Relaxed point defects in Al2SiTe (I-42d)

Each is one defect in a periodic cell, named by the atoms that it adds and removes. Nearby atoms may have rearranged, and its site needn't be the most stable one. Unless it was free, the lattice is the bulk crystal's, which may come from another functional.

One interstitial Co atom (Al24CoSi12Te12, charge +3, atomic moments summing to 1.9 μB), loosely relaxed in r2SCAN:
49
Lattice="2.979 -8.9369 -5.9568 2.979 8.9369 -5.9568 8.9369 -2.979 5.9568" pbc="T T T"
Si 6.039 -2.977 -8.923
Al 4.438 -4.288 -7.53
Al 7.51 -1.694 -7.414
Al 4.508 1.769 -7.43
Te 5.936 -5.984 -5.983
Te 11.924 -0.02 -5.955
Si 8.935 2.952 -5.957
Si 8.942 -2.988 -5.916
Te 5.964 -0.001 -5.927
Al 4.177 -7.455 -4.467
Al 7.679 -4.495 -4.495
Al 13.675 -4.455 -4.535
Al 4.212 -1.539 -4.513
Al 10.203 -1.499 -4.46
Al 7.762 1.464 -4.461
Al 4.414 4.417 -4.521
Te 5.956 -8.939 -2.993
Si 8.905 -5.973 -2.993
Si 2.972 -5.942 -2.976
Te 5.961 -3 -2.999
Si 2.993 -0.041 -3.023
Te 11.952 -2.993 -2.946
Si 8.962 -0.039 -2.942
Te 5.991 2.937 -2.931
Al 7.4 4.833 -1.561
Al 10.382 -10.747 -1.457
Al 7.452 -7.2 -1.489
Al 4.505 -4.761 -1.524
Al 10.423 -4.766 -1.54
Al 7.445 -1.262 -1.503
Al 1.504 -1.236 -1.534
Al 4.423 1.188 -1.508
Al 10.443 1.259 -1.519
Si 11.936 -5.981 -0.066
Te 3.013 -2.991 -0.037
Te 8.926 -3.036 -0.032
Si 0.036 -0.014 -0.021
Si 5.925 -0.046 -0.037
Te 8.904 2.937 0.034
Si 11.872 -0.01 0.076
Al 10.716 -7.457 1.438
Al 7.194 -4.512 1.461
Al 10.637 -1.584 1.468
Al 4.727 -1.501 1.484
Al 7.077 1.433 1.478
Co 10.901 1.733 1.466
Si 5.988 -3.002 2.946
Te 8.887 -0.056 2.941
Te 8.959 -5.972 2.97

One interstitial Co atom (Al24CoSi12Te12, charge +1, atomic moments summing to 1.8 μB), loosely relaxed in r2SCAN:
49
Lattice="2.979 -8.9369 -5.9568 2.979 8.9369 -5.9568 8.9369 -2.979 5.9568" pbc="T T T"
Si 6.027 -3.066 -8.946
Al 4.448 -4.225 -7.454
Al 7.447 -1.692 -7.48
Al 4.469 1.791 -7.504
Te 5.943 -5.957 -5.967
Si 8.898 -2.944 -5.971
Te 5.955 0.036 -5.971
Si 3.017 2.983 -5.917
Al 13.714 -4.521 -4.55
Al 4.183 -7.442 -4.471
Al 7.695 -4.452 -4.485
Al 4.208 -1.476 -4.501
Al 10.181 -1.497 -4.475
Al 7.78 1.47 -4.471
Al 4.419 4.433 -4.484
Te 5.962 -8.919 -3.007
Si 2.986 -5.918 -3.003
Si 8.908 -5.933 -2.985
Te 11.952 -3.006 -3.003
Te 5.965 -2.949 -2.999
Si 2.995 0.014 -3.012
Si 8.996 -0.011 -2.955
Te 6.024 2.935 -2.955
Al 7.386 4.852 -1.572
Al 10.394 -10.711 -1.465
Al 7.445 -7.163 -1.487
Al 4.497 -4.727 -1.517
Al 10.427 -4.723 -1.518
Al 1.503 -1.193 -1.523
Al 7.463 -1.206 -1.495
Al 4.448 1.222 -1.491
Al 10.446 1.28 -1.471
Te 8.939 -8.928 -0.005
Si 5.959 -5.948 -0.01
Si 11.918 -5.933 -0.035
Te 3.017 -2.957 -0.038
Te 8.947 -2.967 -0.015
Si 0.016 0.002 -0.021
Si 5.946 0 -0.027
Te 8.825 3 -0.026
Co 10.939 1.841 1.15
Al 10.705 -7.421 1.459
Al 7.194 -4.467 1.466
Al 4.748 -1.474 1.476
Al 10.662 -1.479 1.511
Al 7.099 1.487 1.495
Si 5.981 -2.966 2.941
Te 8.95 -5.939 2.974
Te 8.895 -0.002 2.981

One interstitial Co atom (Al24CoSi12Te12, charge -1), loosely relaxed in r2SCAN:
49
Lattice="2.979 -8.9369 -5.9568 2.979 8.9369 -5.9568 8.9369 -2.979 5.9568" pbc="T T T"
Si 5.926 -3.007 -8.953
Te 8.917 -0.029 -8.962
Si 5.898 2.948 -8.917
Al 7.402 -1.763 -7.461
Al 4.335 1.743 -7.48
Al 4.476 -4.224 -7.415
Si 2.98 -3.007 -5.952
Si 8.861 -3.024 -5.976
Te 5.882 -0.021 -5.995
Te 11.888 -0.043 -5.974
Si 8.903 2.943 -6.022
Te 5.944 5.937 -5.977
Te 5.961 -5.998 -5.948
Al 4.159 -7.452 -4.463
Al 13.662 -4.475 -4.479
Al 10.109 -1.537 -4.513
Al 7.681 1.448 -4.548
Al 4.153 4.462 -4.509
Al 7.638 -4.454 -4.411
Al 4.204 -1.556 -4.425
Si 8.915 -0.018 -3.074
Si 8.956 -5.994 -3.041
Te 11.856 -3.019 -3.008
Si 2.967 0.024 -3.026
Te 5.925 2.944 -3.037
Si 8.896 5.898 -2.999
Te 5.959 -2.958 -2.943
Al 4.48 -4.723 -1.576
Al 10.408 1.191 -1.624
Al 10.367 -10.77 -1.486
Al 7.459 -7.192 -1.534
Al 10.414 -4.827 -1.506
Al 1.504 -1.194 -1.509
Al 4.47 1.189 -1.52
Al 7.347 4.718 -1.539
Al 8.185 -0.6 -0.802
Te 8.964 3.016 -0.066
Te 8.925 -3.122 -0.007
Si 5.942 -0.043 -0.036
Si 11.821 0.001 -0.033
Si 11.907 5.947 -0.008
Co 9.665 0.608 0.675
Al 10.587 -1.548 1.434
Al 7.203 1.428 1.439
Al 10.682 -7.475 1.479
Al 7.136 -4.542 1.47
Al 4.748 -1.51 1.471
Te 8.955 -5.943 2.964
Te 8.893 -0.017 3.068

One interstitial Co atom (Al24CoSi12Te12, charge -3), loosely relaxed in r2SCAN:
49
Lattice="2.979 -8.9369 -5.9568 2.979 8.9369 -5.9568 8.9369 -2.979 5.9568" pbc="T T T"
Si 5.965 -2.973 -8.922
Te 8.933 -0.002 -8.937
Si 5.909 2.977 -8.907
Al 7.432 -1.749 -7.417
Al 4.341 1.852 -7.396
Al 4.527 -4.178 -7.348
Si 8.931 -3.003 -5.968
Te 5.9 0.013 -5.981
Te 11.915 -0.016 -5.955
Si 2.999 -8.932 -5.941
Te 6.011 -5.966 -5.919
Si 3.003 -2.959 -5.93
Al 4.179 -7.417 -4.458
Al 10.125 -1.489 -4.488
Al 7.728 1.461 -4.546
Al 4.214 4.48 -4.471
Al 7.74 -4.476 -4.404
Al 13.684 -4.429 -4.431
Al 4.206 -1.508 -4.404
Si 9.063 -6.097 -3.127
Si 8.866 -0.04 -3.065
Si 2.886 0.059 -3.07
Te 5.984 -2.972 -2.986
Te 11.887 -2.959 -2.953
Te 5.991 2.976 -2.99
Te 11.906 2.965 -2.94
Al 10.443 -4.877 -1.553
Al 4.505 -4.7 -1.573
Al 4.383 1.223 -1.567
Al 10.448 -10.705 -1.485
Al 7.517 -7.148 -1.55
Al 1.502 -1.194 -1.511
Al 10.32 1.072 -1.496
Al 7.472 4.757 -1.498
Al 8.126 -0.574 -0.756
Si 5.959 -5.972 -0.065
Te 8.916 -3.2 -0.106
Si 5.824 -0.036 -0.144
Te 2.987 -2.974 -0.009
Te 9.018 3.077 -0.005
Si 11.851 0.033 0.085
Co 9.552 0.509 0.702
Al 7.303 1.285 1.283
Al 10.484 -1.545 1.354
Al 10.697 -7.427 1.499
Al 7.184 -4.522 1.473
Al 4.767 -1.459 1.458
Si 5.982 -2.971 2.941
Te 8.997 0.043 3.179

One interstitial Co atom (Al24CoSi12Te12, charge -2, atomic moments summing to 0.7 μB), loosely relaxed in r2SCAN:
49
Lattice="2.979 -8.9369 -5.9568 2.979 8.9369 -5.9568 8.9369 -2.979 5.9568" pbc="T T T"
Si 5.932 -3.001 -8.951
Te 8.913 -0.023 -8.952
Si 5.901 2.954 -8.927
Al 4.348 1.779 -7.452
Al 4.481 -4.207 -7.396
Al 7.404 -1.768 -7.449
Si 8.88 -3.021 -5.977
Te 5.883 -0.02 -5.995
Te 11.889 -0.036 -5.972
Te 5.95 5.937 -5.982
Te 5.968 -5.987 -5.946
Al 7.699 1.442 -4.552
Al 4.165 -7.444 -4.471
Al 13.661 -4.455 -4.462
Al 10.099 -1.517 -4.506
Al 4.187 4.461 -4.496
Al 7.673 -4.471 -4.413
Al 4.193 -1.544 -4.419
Si 8.998 -6.047 -3.089
Si 8.867 -0.047 -3.069
Te 5.963 -2.968 -2.97
Te 11.86 -2.996 -2.986
Si 2.918 0.027 -3.047
Te 5.945 2.944 -3.016
Te 11.905 2.961 -2.969
Si 8.91 5.92 -3.019
Al 4.487 -4.72 -1.587
Al 10.356 1.112 -1.566
Al 10.381 -10.76 -1.484
Al 7.476 -7.174 -1.548
Al 10.405 -4.848 -1.527
Al 1.49 -1.211 -1.518
Al 4.414 1.189 -1.537
Al 7.386 4.734 -1.532
Al 8.162 -0.564 -0.753
Si 5.929 -5.989 -0.07
Te 8.912 -3.152 -0.05
Si 5.875 -0.038 -0.083
Si 11.912 -5.968 0.005
Si 11.857 0.001 0.013
Te 8.972 3.054 -0.048
Si 11.913 5.945 -0.004
Co 9.647 0.582 0.697
Al 10.546 -1.549 1.39
Al 7.251 1.36 1.363
Al 10.677 -7.459 1.48
Al 7.154 -4.54 1.465
Al 4.744 -1.489 1.458
Te 8.914 -0.007 3.121

One interstitial Co atom (Al24CoSi12Te12, atomic moments summing to 1.1 μB), relaxed in r2SCAN:
49
Lattice="2.979 -8.9369 -5.9568 2.979 8.9369 -5.9568 8.9369 -2.979 5.9568" pbc="T T T"
Si 5.984 -3.11 -8.957
Al 7.4 -1.761 -7.497
Al 4.425 1.82 -7.48
Al 4.468 -4.215 -7.425
Si 8.907 -2.938 -5.971
Te 5.946 0.031 -5.984
Si 8.922 2.978 -5.958
Te 5.956 -5.968 -5.942
Si 2.975 2.971 -5.89
Al 13.804 -4.588 -4.63
Al 4.367 4.471 -4.557
Al 4.188 -7.44 -4.454
Al 7.725 -4.463 -4.486
Al 4.216 -1.479 -4.499
Al 7.751 1.467 -4.455
Al 10.179 -1.502 -4.445
Te 5.95 -8.941 -2.991
Si 2.973 -5.923 -2.992
Si 8.913 -5.95 -2.969
Te 5.984 -2.96 -3
Te 11.983 -3.02 -3.032
Si 3.005 -0.003 -2.999
Te 5.992 2.973 -2.986
Si 9.01 0.019 -2.937
Al 7.398 4.835 -1.558
Al 10.41 -10.691 -1.486
Al 7.434 -7.174 -1.479
Al 4.494 -4.728 -1.516
Al 10.447 -4.715 -1.533
Al 1.505 -1.198 -1.519
Al 7.473 -1.195 -1.494
Al 4.458 1.238 -1.5
Al 10.436 1.31 -1.398
Te 8.936 -8.933 0.003
Si 11.911 -5.933 -0.025
Te 8.941 -2.983 -0.017
Te 3.038 -2.947 -0.046
Si 0.032 0.035 -0.035
Si 5.95 0.012 -0.027
Te 8.792 3.007 -0.006
Co 10.954 1.935 1.057
Al 10.697 -7.417 1.469
Al 7.186 -4.472 1.467
Al 4.753 -1.464 1.473
Al 10.672 -1.51 1.511
Al 7.119 1.481 1.504
Si 5.977 -2.962 2.943
Te 8.94 -5.938 2.979
Te 8.92 0.002 2.98

One interstitial Co atom (Al24CoSi12Te12, charge +2, atomic moments summing to 2.4 μB), loosely relaxed in r2SCAN:
49
Lattice="2.979 -8.9369 -5.9568 2.979 8.9369 -5.9568 8.9369 -2.979 5.9568" pbc="T T T"
Si 6.057 -2.953 -8.916
Si 5.936 3.007 -8.925
Al 4.433 -4.272 -7.521
Al 7.498 -1.659 -7.384
Al 4.48 1.798 -7.412
Te 5.926 -5.977 -5.981
Te 11.914 -0.006 -5.954
Si 8.928 2.963 -5.953
Si 8.924 -2.969 -5.909
Te 5.942 0.023 -5.916
Al 7.672 -4.487 -4.479
Al 13.671 -4.458 -4.519
Al 4.194 -1.533 -4.495
Al 4.398 4.436 -4.499
Al 4.16 -7.442 -4.448
Al 10.194 -1.489 -4.44
Al 7.758 1.477 -4.445
Te 5.95 -8.923 -2.989
Si 8.899 -5.966 -2.994
Te 5.949 -2.992 -2.996
Si 2.98 -0.035 -3.016
Te 11.945 -2.988 -2.937
Si 8.951 -0.029 -2.936
Te 5.983 2.952 -2.926
Al 7.442 -7.18 -1.476
Al 4.493 -4.753 -1.505
Al 10.409 -4.761 -1.522
Al 7.427 -1.251 -1.491
Al 1.485 -1.223 -1.52
Al 4.413 1.194 -1.495
Al 10.42 1.273 -1.493
Al 7.389 4.848 -1.539
Al 10.364 -10.746 -1.435
Si 11.927 -5.97 -0.067
Te 3 -2.98 -0.033
Te 8.913 -3.023 -0.03
Si 0.023 -0.004 -0.011
Si 5.913 -0.035 -0.035
Te 8.886 2.96 0.034
Si 11.853 0.013 0.093
Al 10.71 -7.445 1.454
Al 7.177 -4.499 1.478
Al 10.63 -1.583 1.48
Al 4.718 -1.491 1.495
Al 7.065 1.442 1.487
Co 10.864 1.727 1.553
Si 5.973 -2.987 2.95
Te 8.882 -0.044 2.934
Te 8.944 -5.961 2.973
